Relaxed surfaces of SrLi2I4 (Cmmm)

Miller indices refer to the conventional cell with roughly a = 8.7 Å, b = 12.3 Å, c = 4.5 Å. A slab's termination, or an adsorbate's site, needn't be the most stable one. Unless it was free, the lattice is the bulk crystal's, which may come from another functional.

A (110) slab (16 I, 8 Li and 4 Sr atoms), relaxed in r2SCAN+rVV10 with the first 10 atoms held:
28
Lattice="7.5587 0 0 0 8.9585 0 0 0 29.6078" pbc="T T F"
I 2.636 0 13.098
I 6.235 2.24 13.141
I 2.636 4.479 13.098
I 6.235 6.719 13.141
Li 1.291 2.24 14.804
Li 1.291 6.719 14.804
I 7.505 0 16.51
I 3.906 2.24 16.467
I 7.505 4.479 16.51
I 3.906 6.719 16.467
Li 6.037 2.24 8.494
I 1.119 2.24 9.138
I 1.438 6.719 9.405
I 4.805 0.087 9.51
I 4.805 4.392 9.51
Sr 0.003 4.504 11.214
Sr 0.003 8.933 11.214
Li 3.657 6.719 11.277
Li 3.954 2.24 11.378
Li 6.187 6.719 18.23
Li 6.484 2.24 18.331
Sr 2.579 0.025 18.394
Sr 2.579 4.454 18.394
I 5.336 4.567 20.098
I 5.336 8.871 20.098
I 1.145 2.24 20.203
I 1.463 6.719 20.469
Li 4.104 6.719 21.114

A (110) slab (8 I, 4 Li and 2 Sr atoms), relaxed in r2SCAN+rVV10 with the first 7 atoms held:
14
Lattice="4.4792 0 0 0 7.5587 0 0 0 27.9451" pbc="T T F"
Sr 0 0 11.252
Li 2.24 3.779 11.252
I 0 2.636 13.098
I 2.24 6.235 13.141
Li 2.24 1.291 14.804
I 2.24 3.906 16.467
I 0 7.505 16.51
Li 2.24 6.227 8.379
I 2.24 1.229 9.062
I 0 4.89 9.075
Sr 0 2.586 18.5
Li 2.24 6.384 19.365
I 0 5.216 20.275
I 2.24 1.324 20.384

A (201) slab (16 I, 8 Li and 4 Sr atoms), relaxed in r2SCAN+rVV10 with the first 14 atoms held:
28
Lattice="8.7862 0 0 0.062 8.786 0 0 0 24.9459" pbc="T T F"
I 6.568 6.522 10.816
Sr 0 0 10.915
Li 4.393 0 10.915
I 6.519 2.283 10.915
Li 0.031 4.393 10.915
I 2.329 6.503 10.915
I 2.28 2.264 11.015
I 4.284 4.254 13.931
I 4.235 0.016 14.031
Li 6.534 2.126 14.031
I 0.046 4.235 14.031
Li 2.172 6.518 14.031
Sr 6.565 6.518 14.031
I 8.845 8.783 14.13
I 4.537 4.505 7.234
I 0.051 0.05 7.635
Sr 2.318 2.302 7.813
I 8.807 4.529 7.98
I 4.591 8.775 7.98
Li 6.607 2.787 8.143
Li 2.833 6.587 8.143
Li 8.744 3.732 16.803
Li 3.793 8.717 16.803
I 6.544 1.989 16.966
I 2.036 6.53 16.966
Sr 4.246 4.216 17.133
I 6.514 6.468 17.31
I 2.028 2.013 17.712

A (221) slab (16 I, 8 Li and 4 Sr atoms), relaxed in r2SCAN+rVV10 with the first 10 atoms held:
28
Lattice="7.5587 0 0 2.5823 11.4332 0 0 0 26.6426" pbc="T T F"
I 6.235 6.438 11.841
Sr 7.559 3.51 11.93
I 1.323 0.581 12.019
Li 3.779 5.265 13.321
I 2.636 8.167 13.266
Li 8.85 10.981 13.321
I 4.923 2.363 13.376
I 6.235 9.948 14.624
Sr 7.559 7.019 14.713
I 1.323 4.091 14.802
I 2.768 1.127 7.817
Li 1.559 3.442 8.361
I 2.721 8.09 8.604
I 6.495 2.854 8.888
Sr 2.718 11.185 9.115
Li 3.617 1.621 10.551
I 2.774 4.478 10.565
Li 8.69 7.916 10.796
I 7.575 10.529 10.796
I 7.472 0.392 15.909
Li 5.859 3.029 15.893
I 4.903 5.774 16.009
Li 3.853 8.428 16.356
Sr 7.613 10.466 17.519
I 8.971 7.593 17.588
Li 1.874 0.715 17.697
I 4.138 2.11 17.956
I 4.778 9.691 18.783
